Relaxed structures from a DFT study of these cases:
- MoCl5 adsorbed on a full inhibitor layer of CF3COOH (bound by CF3COOH → C2O2F3* + ½ H2; 5.6 per nm²) on bare TiN(100)
- the reaction MoCl5 → MoCl4* + Cl* at a full inhibitor layer of CF3COOH (bound by CF3COOH → C2O2F3* + ½ H2; 5.6 per nm²) on bare TiN(100)
- the reaction [C2F3O2]* + MoCl5 → Cl* + [C2F3O2]MoCl4* at a full inhibitor layer of CF3COOH (bound by CF3COOH → C2O2F3* + ½ H2; 5.6 per nm²) on bare TiN(100)
- MoCl5 adsorbed on a full inhibitor layer of CF3COOH (bound by CF3COOH → C2O2F3* + ½ H2; 5.6 per nm²), less one molecule per cell, on bare TiN(100)
- the reaction MoCl5 → MoCl4* + Cl* at a full inhibitor layer of CF3COOH (bound by CF3COOH → C2O2F3* + ½ H2; 5.6 per nm²), less one molecule per cell, on bare TiN(100)
- the reaction [C2F3O2]* + MoCl5 → Cl* + [C2F3O2]MoCl4* at a full inhibitor layer of CF3COOH (bound by CF3COOH → C2O2F3* + ½ H2; 5.6 per nm²), less one molecule per cell, on bare TiN(100)

They can include metastable forms and reference structures, such as a clean host or a free molecule. Learned potentials proposed many of the starting structures, and made any amorphous part.

A slab (C18Cl5F27MoN80O18Ti80, net moment 1.2 μB), relaxed in r2SCAN+rVV10 with the first 80 atoms held:
229
Lattice="13.3585 0 0 0 13.3585 0 0 0 30" pbc="T T F"
N 0 0 6
N 6.679 0 6
Ti 4.676 0.668 6
Ti 11.355 0.668 6
N 2.672 1.336 6
N 9.351 1.336 6
Ti 0.668 2.004 6
Ti 7.347 2.004 6
N 5.343 2.672 6
N 12.023 2.672 6
Ti 3.34 3.34 6
Ti 10.019 3.34 6
N 1.336 4.008 6
N 8.015 4.008 6
Ti 6.011 4.676 6
Ti 12.691 4.676 6
N 4.008 5.343 6
N 10.687 5.343 6
Ti 2.004 6.011 6
Ti 8.683 6.011 6
N 0 6.679 6
N 6.679 6.679 6
Ti 4.676 7.347 6
Ti 11.355 7.347 6
N 2.672 8.015 6
N 9.351 8.015 6
Ti 0.668 8.683 6
Ti 7.347 8.683 6
N 5.343 9.351 6
N 12.023 9.351 6
Ti 3.34 10.019 6
Ti 10.019 10.019 6
N 1.336 10.687 6
N 8.015 10.687 6
Ti 6.011 11.355 6
Ti 12.691 11.355 6
N 4.008 12.023 6
N 10.687 12.023 6
Ti 2.004 12.691 6
Ti 8.683 12.691 6
Ti 0 0 8.112
Ti 6.679 0 8.112
N 4.676 0.668 8.112
N 11.355 0.668 8.112
Ti 2.672 1.336 8.112
Ti 9.351 1.336 8.112
N 0.668 2.004 8.112
N 7.347 2.004 8.112
Ti 5.343 2.672 8.112
Ti 12.023 2.672 8.112
N 3.34 3.34 8.112
N 10.019 3.34 8.112
Ti 1.336 4.008 8.112
Ti 8.015 4.008 8.112
N 6.011 4.676 8.112
N 12.691 4.676 8.112
Ti 4.008 5.343 8.112
Ti 10.687 5.343 8.112
N 2.004 6.011 8.112
N 8.683 6.011 8.112
Ti 0 6.679 8.112
Ti 6.679 6.679 8.112
N 4.676 7.347 8.112
N 11.355 7.347 8.112
Ti 2.672 8.015 8.112
Ti 9.351 8.015 8.112
N 0.668 8.683 8.112
N 7.347 8.683 8.112
Ti 5.343 9.351 8.112
Ti 12.023 9.351 8.112
N 3.34 10.019 8.112
N 10.019 10.019 8.112
Ti 1.336 10.687 8.112
Ti 8.015 10.687 8.112
N 6.011 11.355 8.112
N 12.691 11.355 8.112
Ti 4.008 12.023 8.112
Ti 10.687 12.023 8.112
N 2.004 12.691 8.112
N 8.683 12.691 8.112
Ti 4.68 0.671 10.231
Ti 11.356 0.675 10.221
N 9.348 1.34 10.248
Ti 0.672 1.984 10.223
Ti 7.336 2.006 10.232
Ti 3.357 3.324 10.223
Ti 10.021 3.345 10.226
N 1.336 4.006 10.237
Ti 6.014 4.677 10.233
Ti 12.664 4.666 10.225
N 4.011 5.338 10.248
Ti 2.024 6.022 10.217
Ti 8.684 6.002 10.234
N 13.357 6.681 10.238
Ti 4.674 7.344 10.217
Ti 11.34 7.36 10.223
N 2.669 8.018 10.245
Ti 0.663 8.704 10.222
Ti 7.354 8.681 10.223
Ti 3.34 10.014 10.224
Ti 10.017 10.017 10.22
N 8.013 10.688 10.25
Ti 6.006 11.354 10.221
Ti 12.697 11.362 10.231
N 10.689 12.023 10.248
Ti 2.001 12.683 10.233
Ti 8.684 12.693 10.216
N 6.679 -0.001 10.26
N 2.674 1.328 10.264
N 5.347 2.673 10.267
N 12.025 2.67 10.251
N 8.015 4.005 10.269
N 10.684 5.349 10.261
N 6.681 6.678 10.26
N 9.347 8.013 10.254
N 5.345 9.348 10.253
N 12.02 9.358 10.263
N 1.338 10.689 10.267
N 4.006 12.023 10.254
N 0 13.356 10.263
Ti 1.334 4.01 12.22
Ti 0.002 6.679 12.221
N 4.699 0.679 12.302
N 11.336 0.662 12.287
Ti 9.358 1.33 12.347
N 0.695 2.016 12.297
N 7.325 1.993 12.305
N 3.312 3.325 12.297
N 10.045 3.355 12.293
N 6.034 4.685 12.307
N 1.991 6.004 12.345
N 8.662 5.998 12.306
N 4.651 7.333 12.282
N 11.38 7.366 12.299
Ti 2.672 8.004 12.348
N 0.64 8.671 12.294
N 7.366 8.693 12.291
N 3.361 10.023 12.295
N 9.996 10.01 12.289
N 5.991 11.341 12.289
N 12.713 11.367 12.303
Ti 10.678 12.03 12.347
N 1.981 12.676 12.306
N 8.703 12.701 12.283
Ti 6.684 -0.001 12.372
Ti 13.351 0.01 12.382
Ti 2.679 1.318 12.385
Ti 5.337 2.69 12.395
Ti 12.025 2.684 12.36
Ti 8.026 3.994 12.395
N 12.701 4.686 12.363
Ti 3.993 5.349 12.351
Ti 10.696 5.356 12.383
Ti 6.676 6.676 12.371
Ti 9.352 8.015 12.364
Ti 5.342 9.345 12.36
Ti 12.01 9.37 12.385
Ti 1.345 10.672 12.392
Ti 8.013 10.684 12.354
Ti 4.011 12.012 12.359
O 9.238 1.6 14.346
O 2.492 8.246 14.346
O 10.833 11.774 14.347
O 13.198 0.384 14.426
O 2.864 0.954 14.426
O 12.202 2.405 14.364
O 5.126 3.058 14.437
O 8.239 3.617 14.432
O 4.096 5.06 14.35
O 10.53 5.714 14.409
O 6.485 7.005 14.391
O 9.482 7.709 14.378
O 5.483 9.024 14.377
O 11.849 9.766 14.426
O 1.513 10.272 14.437
O 7.871 10.989 14.362
O 3.881 12.304 14.358
O 6.873 13.01 14.401
C 12.766 1.442 14.943
C 8.768 2.599 14.943
C 4.551 4.051 14.946
C 9.978 6.705 14.947
C 5.972 8.012 14.937
C 1.934 9.203 14.941
C 11.411 10.828 14.936
C 7.38 11.993 14.934
C 3.397 13.303 14.947
C 13.051 1.698 16.441
C 1.644 8.932 16.438
C 11.681 11.065 16.442
F 0.813 2.44 16.484
C 8.873 2.555 16.486
C 4.285 4.021 16.471
C 9.835 6.678 16.486
C 5.99 8.038 16.482
F 0.347 8.583 16.518
C 7.356 11.919 16.478
C 3.555 13.269 16.487
F 12.993 11.286 16.59
F 3.475 2.991 16.727
F 4.719 0.507 16.79
F 8.648 6.124 16.778
F 6.228 11.295 16.842
F 9.485 1.445 16.886
F 9.571 3.605 16.919
F 3.683 5.14 16.864
F 2.377 7.915 16.882
F 7.149 8.586 16.874
F 8.393 11.22 16.933
F 3.596 12.014 16.923
F 11.024 12.137 16.878
F 12.07 2.394 17.006
F 7.656 2.596 17.025
F 10.802 5.964 17.048
F 5.907 6.81 16.984
F 9.86 7.907 16.987
F 4.99 8.77 16.962
F 7.371 13.126 17.027
F 2.571 0.542 17.105
F 13.241 0.581 17.122
F 5.412 3.871 17.157
F 1.865 9.991 17.198
F 11.337 10.016 17.177
Cl 0.435 5.369 17.812
Cl 2.349 3.669 19.73
Mo 1.468 5.814 19.76
Cl 3.506 6.71 19.817
Cl 0.485 7.915 19.754
Cl 0.377 5.326 21.648

A slab (C18Cl5F27MoN80O18Ti80, net moment 1.2 μB), relaxed in r2SCAN+rVV10 with the first 80 atoms held:
229
Lattice="13.3585 0 0 0 13.3585 0 0 0 30" pbc="T T F"
N 0 0 6
N 6.679 0 6
Ti 4.676 0.668 6
Ti 11.355 0.668 6
N 2.672 1.336 6
N 9.351 1.336 6
Ti 0.668 2.004 6
Ti 7.347 2.004 6
N 5.343 2.672 6
N 12.023 2.672 6
Ti 3.34 3.34 6
Ti 10.019 3.34 6
N 1.336 4.008 6
N 8.015 4.008 6
Ti 6.011 4.676 6
Ti 12.691 4.676 6
N 4.008 5.343 6
N 10.687 5.343 6
Ti 2.004 6.011 6
Ti 8.683 6.011 6
N 0 6.679 6
N 6.679 6.679 6
Ti 4.676 7.347 6
Ti 11.355 7.347 6
N 2.672 8.015 6
N 9.351 8.015 6
Ti 0.668 8.683 6
Ti 7.347 8.683 6
N 5.343 9.351 6
N 12.023 9.351 6
Ti 3.34 10.019 6
Ti 10.019 10.019 6
N 1.336 10.687 6
N 8.015 10.687 6
Ti 6.011 11.355 6
Ti 12.691 11.355 6
N 4.008 12.023 6
N 10.687 12.023 6
Ti 2.004 12.691 6
Ti 8.683 12.691 6
Ti 0 0 8.112
Ti 6.679 0 8.112
N 4.676 0.668 8.112
N 11.355 0.668 8.112
Ti 2.672 1.336 8.112
Ti 9.351 1.336 8.112
N 0.668 2.004 8.112
N 7.347 2.004 8.112
Ti 5.343 2.672 8.112
Ti 12.023 2.672 8.112
N 3.34 3.34 8.112
N 10.019 3.34 8.112
Ti 1.336 4.008 8.112
Ti 8.015 4.008 8.112
N 6.011 4.676 8.112
N 12.691 4.676 8.112
Ti 4.008 5.343 8.112
Ti 10.687 5.343 8.112
N 2.004 6.011 8.112
N 8.683 6.011 8.112
Ti 0 6.679 8.112
Ti 6.679 6.679 8.112
N 4.676 7.347 8.112
N 11.355 7.347 8.112
Ti 2.672 8.015 8.112
Ti 9.351 8.015 8.112
N 0.668 8.683 8.112
N 7.347 8.683 8.112
Ti 5.343 9.351 8.112
Ti 12.023 9.351 8.112
N 3.34 10.019 8.112
N 10.019 10.019 8.112
Ti 1.336 10.687 8.112
Ti 8.015 10.687 8.112
N 6.011 11.355 8.112
N 12.691 11.355 8.112
Ti 4.008 12.023 8.112
Ti 10.687 12.023 8.112
N 2.004 12.691 8.112
N 8.683 12.691 8.112
Ti 4.678 0.67 10.223
Ti 11.356 0.672 10.222
N 9.35 1.339 10.247
Ti 0.671 1.986 10.221
Ti 7.34 2.008 10.225
N 12.024 2.67 10.249
Ti 3.355 3.329 10.22
Ti 10.021 3.347 10.225
N 1.335 4.007 10.24
Ti 6.014 4.681 10.237
Ti 12.665 4.668 10.224
Ti 2.027 6.019 10.222
Ti 8.682 6.004 10.238
N -0.001 6.68 10.24
Ti 4.674 7.34 10.223
Ti 11.339 7.359 10.223
N 2.67 8.017 10.246
Ti 0.664 8.702 10.221
Ti 7.353 8.682 10.227
Ti 3.34 10.015 10.224
Ti 10.016 10.018 10.223
Ti 6.006 11.354 10.219
Ti 12.696 11.361 10.232
Ti 1.999 12.682 10.232
Ti 8.687 12.69 10.217
N 6.68 -0.001 10.252
N 2.673 1.33 10.258
N 5.347 2.674 10.257
N 8.015 4.007 10.271
N 4.012 5.338 10.258
N 10.683 5.349 10.262
N 6.68 6.68 10.269
N 9.346 8.014 10.255
N 5.345 9.347 10.25
N 12.021 9.357 10.261
N 1.338 10.688 10.266
N 8.013 10.688 10.255
N 4.005 12.023 10.254
N 10.689 12.022 10.252
N -0.001 13.356 10.264
Ti 1.331 4.011 12.226
Ti 0.004 6.676 12.226
N 4.698 0.678 12.293
N 11.336 0.659 12.286
Ti 9.358 1.325 12.343
N 0.693 2.016 12.293
N 7.328 1.993 12.294
N 3.313 3.323 12.294
N 10.045 3.355 12.291
N 6.036 4.686 12.31
N 8.659 6 12.31
N 4.65 7.33 12.287
N 11.38 7.365 12.297
Ti 2.671 7.996 12.349
N 0.642 8.67 12.293
N 7.365 8.696 12.295
N 3.361 10.026 12.29
N 9.996 10.011 12.295
N 5.989 11.344 12.287
N 12.716 11.367 12.302
N 1.98 12.677 12.302
N 8.705 12.701 12.283
Ti 6.68 0.002 12.356
Ti 13.352 0.011 12.385
Ti 2.678 1.329 12.372
Ti 5.34 2.674 12.372
Ti 12.023 2.687 12.355
Ti 8.026 3.995 12.397
N 12.699 4.685 12.36
Ti 3.992 5.333 12.376
Ti 10.697 5.358 12.385
N 1.994 6.001 12.357
Ti 6.671 6.684 12.389
Ti 9.351 8.019 12.366
Ti 5.336 9.355 12.352
Ti 12.016 9.362 12.38
Ti 1.346 10.671 12.39
Ti 8.01 10.691 12.365
Ti 4.01 12.022 12.361
Ti 10.682 12.023 12.357
O 9.241 1.586 14.342
O 2.508 8.253 14.34
O 13.188 0.391 14.427
O 2.844 0.985 14.393
O 12.192 2.411 14.353
O 5.205 3.003 14.393
O 8.26 3.61 14.437
O 4.173 5.006 14.387
O 10.528 5.718 14.407
O 6.485 7.064 14.428
O 9.49 7.718 14.375
O 5.474 9.076 14.354
O 11.879 9.736 14.415
O 1.541 10.284 14.432
O 7.859 11.036 14.385
O 10.866 11.747 14.366
O 3.849 12.326 14.374
O 6.849 13.051 14.371
C 12.749 1.449 14.939
C 8.797 2.595 14.944
C 4.755 4.041 14.939
C 9.987 6.715 14.945
C 5.997 8.097 14.945
C 1.999 9.233 14.94
C 11.451 10.796 14.938
C 7.373 12.057 14.931
C 3.314 13.313 14.937
C 13.017 1.694 16.442
C 5.04 4.191 16.449
C 11.762 11.006 16.44
F 0.93 2.118 16.535
C 8.962 2.56 16.485
C 9.866 6.7 16.485
C 6.1 8.261 16.481
C 1.869 9.032 16.469
F 13.068 11.29 16.543
C 7.388 12.072 16.476
C 3.154 13.216 16.471
F 6.288 4.667 16.557
F 0.598 8.69 16.729
F 7.305 8.792 16.744
F 1.896 12.837 16.726
F 8.682 6.152 16.8
F 9.635 1.471 16.857
F 12.22 2.641 16.918
F 9.637 3.634 16.889
F 2.662 8.049 16.877
F 5.158 9.083 16.931
F 6.371 11.335 16.924
F 8.522 11.556 16.941
F 11.07 12.022 16.937
F 7.246 13.309 16.942
F 4.197 5.044 17.017
F 10.841 5.991 17.036
F 9.9 7.932 16.977
F 3.981 12.316 16.987
F 3.376 1.029 17.054
F 7.772 2.55 17.082
F 4.98 3.026 17.08
Cl 0.748 5.354 17.103
F 5.998 7.11 17.124
F 2.168 10.138 17.141
F 12.872 0.602 17.176
F 11.505 9.917 17.153
Cl 2.322 3.42 19.135
Mo 0.834 5.067 19.443
Cl 12.042 4.489 19.487
Cl 1.496 7.187 19.679
Cl 0.999 4.748 21.72

A slab (C18Cl5F27MoN80O18Ti80, net moment 1.2 μB), relaxed in r2SCAN+rVV10 with the first 80 atoms held:
229
Lattice="13.3585 0 0 0 13.3585 0 0 0 30" pbc="T T F"
N 0 0 6
N 6.679 0 6
Ti 4.676 0.668 6
Ti 11.355 0.668 6
N 2.672 1.336 6
N 9.351 1.336 6
Ti 0.668 2.004 6
Ti 7.347 2.004 6
N 5.343 2.672 6
N 12.023 2.672 6
Ti 3.34 3.34 6
Ti 10.019 3.34 6
N 1.336 4.008 6
N 8.015 4.008 6
Ti 6.011 4.676 6
Ti 12.691 4.676 6
N 4.008 5.343 6
N 10.687 5.343 6
Ti 2.004 6.011 6
Ti 8.683 6.011 6
N 0 6.679 6
N 6.679 6.679 6
Ti 4.676 7.347 6
Ti 11.355 7.347 6
N 2.672 8.015 6
N 9.351 8.015 6
Ti 0.668 8.683 6
Ti 7.347 8.683 6
N 5.343 9.351 6
N 12.023 9.351 6
Ti 3.34 10.019 6
Ti 10.019 10.019 6
N 1.336 10.687 6
N 8.015 10.687 6
Ti 6.011 11.355 6
Ti 12.691 11.355 6
N 4.008 12.023 6
N 10.687 12.023 6
Ti 2.004 12.691 6
Ti 8.683 12.691 6
Ti 0 0 8.112
Ti 6.679 0 8.112
N 4.676 0.668 8.112
N 11.355 0.668 8.112
Ti 2.672 1.336 8.112
Ti 9.351 1.336 8.112
N 0.668 2.004 8.112
N 7.347 2.004 8.112
Ti 5.343 2.672 8.112
Ti 12.023 2.672 8.112
N 3.34 3.34 8.112
N 10.019 3.34 8.112
Ti 1.336 4.008 8.112
Ti 8.015 4.008 8.112
N 6.011 4.676 8.112
N 12.691 4.676 8.112
Ti 4.008 5.343 8.112
Ti 10.687 5.343 8.112
N 2.004 6.011 8.112
N 8.683 6.011 8.112
Ti 0 6.679 8.112
Ti 6.679 6.679 8.112
N 4.676 7.347 8.112
N 11.355 7.347 8.112
Ti 2.672 8.015 8.112
Ti 9.351 8.015 8.112
N 0.668 8.683 8.112
N 7.347 8.683 8.112
Ti 5.343 9.351 8.112
Ti 12.023 9.351 8.112
N 3.34 10.019 8.112
N 10.019 10.019 8.112
Ti 1.336 10.687 8.112
Ti 8.015 10.687 8.112
N 6.011 11.355 8.112
N 12.691 11.355 8.112
Ti 4.008 12.023 8.112
Ti 10.687 12.023 8.112
N 2.004 12.691 8.112
N 8.683 12.691 8.112
N 6.681 -0.001 10.248
Ti 4.676 0.672 10.219
Ti 11.354 0.673 10.223
Ti 0.673 1.984 10.223
Ti 7.341 2.007 10.222
N 12.026 2.669 10.248
Ti 3.354 3.327 10.224
Ti 10.022 3.344 10.219
N 1.337 4.006 10.24
Ti 6.01 4.685 10.235
Ti 12.67 4.665 10.22
Ti 2.03 6.02 10.226
Ti 8.68 6.01 10.235
N 0 6.68 10.24
Ti 4.674 7.341 10.225
Ti 11.339 7.362 10.225
Ti 0.663 8.701 10.223
Ti 7.359 8.68 10.232
N 5.347 9.347 10.246
Ti 3.339 10.013 10.218
Ti 10.015 10.014 10.231
Ti 6.011 11.352 10.214
Ti 12.692 11.362 10.232
N 4.006 12.023 10.246
Ti 1.997 12.685 10.229
Ti 8.689 12.692 10.22
N 2.673 1.329 10.263
N 9.349 1.34 10.252
N 5.347 2.675 10.254
N 8.014 4.009 10.261
N 4.011 5.338 10.262
N 10.684 5.349 10.25
N 6.679 6.682 10.271
N 2.67 8.016 10.25
N 9.348 8.013 10.268
N 12.02 9.358 10.265
N 1.336 10.689 10.261
N 8.015 10.688 10.26
N 10.688 12.022 10.253
N 13.356 13.357 10.264
Ti 1.334 4.008 12.226
Ti 0.003 6.678 12.225
N 4.697 0.678 12.288
N 11.332 0.663 12.292
N 0.695 2.014 12.298
N 7.327 1.994 12.29
N 3.314 3.32 12.3
N 10.044 3.353 12.284
N 6.033 4.689 12.307
N 8.66 6.001 12.31
N 4.65 7.332 12.292
N 11.382 7.362 12.299
N 0.643 8.671 12.299
N 7.37 8.694 12.306
Ti 5.338 9.359 12.343
N 3.361 10.027 12.279
N 9.995 10.008 12.302
N 5.991 11.345 12.279
N 12.713 11.368 12.305
Ti 4.018 12.015 12.343
N 1.981 12.678 12.3
N 8.703 12.705 12.288
Ti 6.681 0.005 12.351
Ti 13.349 0.012 12.388
Ti 2.683 1.316 12.388
Ti 9.353 1.34 12.358
Ti 5.341 2.671 12.366
Ti 12.024 2.682 12.354
Ti 8.018 4.011 12.373
N 12.704 4.682 12.35
Ti 3.998 5.331 12.384
Ti 10.703 5.337 12.357
N 1.995 6.002 12.363
Ti 6.668 6.694 12.399
Ti 2.673 8.003 12.358
Ti 9.358 7.996 12.397
Ti 12.016 9.369 12.387
Ti 1.344 10.68 12.377
Ti 8.01 10.689 12.373
Ti 10.682 12.034 12.358
O 5.451 9.095 14.339
O 3.866 12.264 14.341
O 13.162 0.387 14.423
O 2.842 0.908 14.429
O 9.205 1.653 14.371
O 12.192 2.419 14.358
O 5.209 2.977 14.377
O 8.205 3.673 14.393
O 4.166 4.974 14.407
O 10.597 5.625 14.359
O 6.441 7.075 14.439
O 9.56 7.623 14.436
O 2.516 8.298 14.358
O 11.814 9.731 14.427
O 1.508 10.315 14.413
O 7.809 11.039 14.401
O 10.803 11.742 14.357
O 6.814 13.06 14.357
C 12.733 1.446 14.941
C 8.709 2.659 14.936
C 4.717 3.983 14.946
C 5.902 8.091 14.943
C 1.933 9.254 14.93
C 11.27 10.735 14.947
C 7.292 12.051 14.932
C 3.281 13.204 14.934
C 10.122 6.626 14.952
F 0.413 8.29 16.338
C 13.003 1.664 16.448
C 1.569 8.974 16.402
C 3.008 12.954 16.438
F 0.941 1.998 16.547
C 8.666 2.608 16.48
C 4.866 4.014 16.484
C 10.318 6.638 16.488
C 5.752 8.135 16.484
C 11.065 10.747 16.482
C 7.279 12.115 16.476
F 1.696 12.729 16.58
F 9.894 10.141 16.737
F 7.498 2.058 16.842
F 6.068 4.542 16.766
F 11.113 7.665 16.799
F 12.273 2.662 16.932
Cl 0.808 5.238 16.945
F 10.894 5.517 16.906
F 5.078 7.066 16.902
F 5.09 9.226 16.86
F 3.662 11.877 16.866
F 11.002 11.995 16.934
F 8.409 12.712 16.875
F 6.245 12.831 16.91
F 9.654 1.862 16.962
F 4.813 2.79 16.991
F 8.746 3.826 17.005
F 3.923 4.758 17.044
F 2.48 8.214 17
F 7.224 10.903 17.014
F 9.153 6.786 17.111
F 6.954 8.139 17.058
F 1.388 10.077 17.109
F 12.031 10.112 17.125
F 3.351 0.638 17.182
F 12.774 0.576 17.167
Cl 2.039 3.217 19.171
Mo 0.966 5.272 19.196
Cl 13.242 7.324 19.253
Cl 2.804 6.222 20.035
Cl 12.686 4.389 20.43

A slab (C18F27N80O18Ti80), relaxed in r2SCAN+rVV10 with the first 80 atoms held:
223
Lattice="13.3585 0 0 0 13.3585 0 0 0 25" pbc="T T F"
N 0 0 6
N 6.679 0 6
Ti 4.676 0.668 6
Ti 11.355 0.668 6
N 2.672 1.336 6
N 9.351 1.336 6
Ti 0.668 2.004 6
Ti 7.347 2.004 6
N 5.343 2.672 6
N 12.023 2.672 6
Ti 3.34 3.34 6
Ti 10.019 3.34 6
N 1.336 4.008 6
N 8.015 4.008 6
Ti 6.011 4.676 6
Ti 12.691 4.676 6
N 4.008 5.343 6
N 10.687 5.343 6
Ti 2.004 6.011 6
Ti 8.683 6.011 6
N 0 6.679 6
N 6.679 6.679 6
Ti 4.676 7.347 6
Ti 11.355 7.347 6
N 2.672 8.015 6
N 9.351 8.015 6
Ti 0.668 8.683 6
Ti 7.347 8.683 6
N 5.343 9.351 6
N 12.023 9.351 6
Ti 3.34 10.019 6
Ti 10.019 10.019 6
N 1.336 10.687 6
N 8.015 10.687 6
Ti 6.011 11.355 6
Ti 12.691 11.355 6
N 4.008 12.023 6
N 10.687 12.023 6
Ti 2.004 12.691 6
Ti 8.683 12.691 6
Ti 0 0 8.112
Ti 6.679 0 8.112
N 4.676 0.668 8.112
N 11.355 0.668 8.112
Ti 2.672 1.336 8.112
Ti 9.351 1.336 8.112
N 0.668 2.004 8.112
N 7.347 2.004 8.112
Ti 5.343 2.672 8.112
Ti 12.023 2.672 8.112
N 3.34 3.34 8.112
N 10.019 3.34 8.112
Ti 1.336 4.008 8.112
Ti 8.015 4.008 8.112
N 6.011 4.676 8.112
N 12.691 4.676 8.112
Ti 4.008 5.343 8.112
Ti 10.687 5.343 8.112
N 2.004 6.011 8.112
N 8.683 6.011 8.112
Ti 0 6.679 8.112
Ti 6.679 6.679 8.112
N 4.676 7.347 8.112
N 11.355 7.347 8.112
Ti 2.672 8.015 8.112
Ti 9.351 8.015 8.112
N 0.668 8.683 8.112
N 7.347 8.683 8.112
Ti 5.343 9.351 8.112
Ti 12.023 9.351 8.112
N 3.34 10.019 8.112
N 10.019 10.019 8.112
Ti 1.336 10.687 8.112
Ti 8.015 10.687 8.112
N 6.011 11.355 8.112
N 12.691 11.355 8.112
Ti 4.008 12.023 8.112
Ti 10.687 12.023 8.112
N 2.004 12.691 8.112
N 8.683 12.691 8.112
N 6.681 -0.001 10.249
Ti 4.676 0.671 10.22
Ti 11.354 0.673 10.225
Ti 0.673 1.983 10.222
Ti 7.34 2.006 10.223
N 12.026 2.669 10.246
Ti 3.354 3.326 10.223
Ti 10.021 3.343 10.219
N 1.337 4.005 10.237
Ti 6.01 4.685 10.234
Ti 12.67 4.665 10.218
N 10.684 5.349 10.248
Ti 2.03 6.02 10.224
Ti 8.68 6.01 10.234
N 0 6.681 10.238
Ti 4.674 7.341 10.225
Ti 11.338 7.362 10.224
N 2.67 8.016 10.249
Ti 0.663 8.702 10.223
Ti 7.359 8.68 10.232
N 5.346 9.347 10.247
Ti 3.338 10.012 10.22
Ti 10.014 10.015 10.232
Ti 6.01 11.352 10.215
Ti 12.693 11.363 10.234
N 4.006 12.022 10.246
Ti 1.997 12.684 10.231
Ti 8.689 12.692 10.221
N 2.673 1.328 10.263
N 9.349 1.34 10.253
N 5.347 2.674 10.254
N 8.014 4.009 10.26
N 4.011 5.338 10.26
N 6.679 6.682 10.269
N 9.348 8.014 10.268
N 12.02 9.358 10.263
N 1.336 10.689 10.263
N 8.015 10.688 10.26
N 10.688 12.023 10.254
N 13.356 13.357 10.267
Ti 1.334 4.008 12.22
Ti 0.003 6.678 12.221
N 4.697 0.677 12.291
N 11.333 0.665 12.298
N 0.696 2.015 12.296
N 7.327 1.994 12.291
Ti 12.024 2.684 12.348
N 3.314 3.32 12.3
N 10.044 3.354 12.284
N 6.032 4.689 12.307
N 12.704 4.683 12.347
N 8.661 6.002 12.31
N 4.649 7.332 12.292
N 11.382 7.362 12.298
N 0.641 8.67 12.297
N 7.37 8.694 12.306
Ti 5.337 9.358 12.344
N 3.358 10.025 12.286
N 9.995 10.008 12.303
N 5.991 11.344 12.281
N 12.713 11.369 12.308
Ti 4.017 12.014 12.342
N 1.981 12.676 12.304
N 8.703 12.705 12.289
Ti 6.681 0.004 12.351
Ti 13.35 0.015 12.392
Ti 2.683 1.315 12.385
Ti 9.353 1.342 12.359
Ti 5.341 2.672 12.364
Ti 8.017 4.012 12.369
Ti 3.998 5.331 12.378
Ti 10.703 5.338 12.351
N 1.994 6.001 12.36
Ti 6.668 6.693 12.393
Ti 2.672 8.001 12.353
Ti 9.358 7.997 12.395
Ti 12.015 9.369 12.382
Ti 1.343 10.676 12.381
Ti 8.01 10.689 12.371
Ti 10.683 12.034 12.357
O 5.451 9.088 14.345
O 3.861 12.261 14.346
O 13.18 0.417 14.444
O 2.837 0.906 14.437
O 9.203 1.661 14.379
O 12.209 2.447 14.356
O 5.2 2.979 14.383
O 8.199 3.68 14.393
O 4.151 4.974 14.409
O 10.604 5.626 14.358
O 6.447 7.069 14.437
O 9.568 7.625 14.445
O 2.492 8.269 14.362
O 11.818 9.728 14.429
O 1.488 10.287 14.434
O 7.813 11.036 14.403
O 10.807 11.741 14.361
O 6.816 13.058 14.361
C 12.758 1.484 14.948
C 8.701 2.667 14.937
C 4.689 3.976 14.948
C 5.909 8.083 14.943
C 1.912 9.222 14.941
C 11.279 10.735 14.948
C 7.296 12.049 14.934
C 3.27 13.197 14.937
C 10.133 6.627 14.953
F 0.478 8.182 16.435
C 1.596 8.937 16.427
C 2.977 12.931 16.435
C 13.018 1.734 16.455
C 8.647 2.623 16.481
C 4.775 3.983 16.492
C 10.335 6.626 16.488
C 5.771 8.119 16.484
C 11.091 10.752 16.483
C 7.285 12.109 16.478
F 0.957 2.074 16.585
F 1.662 12.717 16.564
F 7.48 2.067 16.839
F 5.947 4.529 16.844
F 11.112 7.662 16.821
F 9.919 10.16 16.76
F 12.285 2.747 16.907
F 10.938 5.511 16.89
F 5.09 7.05 16.9
F 5.121 9.212 16.877
F 3.62 11.845 16.859
F 11.051 12.001 16.937
F 8.41 12.714 16.88
F 6.245 12.816 16.916
F 9.638 1.889 16.977
F 4.727 2.747 16.974
F 8.711 3.845 17
F 3.783 4.69 17.027
F 2.564 8.234 17.005
F 7.239 10.896 17.015
F 9.17 6.741 17.12
F 6.976 8.107 17.052
F 1.381 10.038 17.126
F 12.061 10.105 17.113
F 3.319 0.602 17.2
F 12.776 0.662 17.195
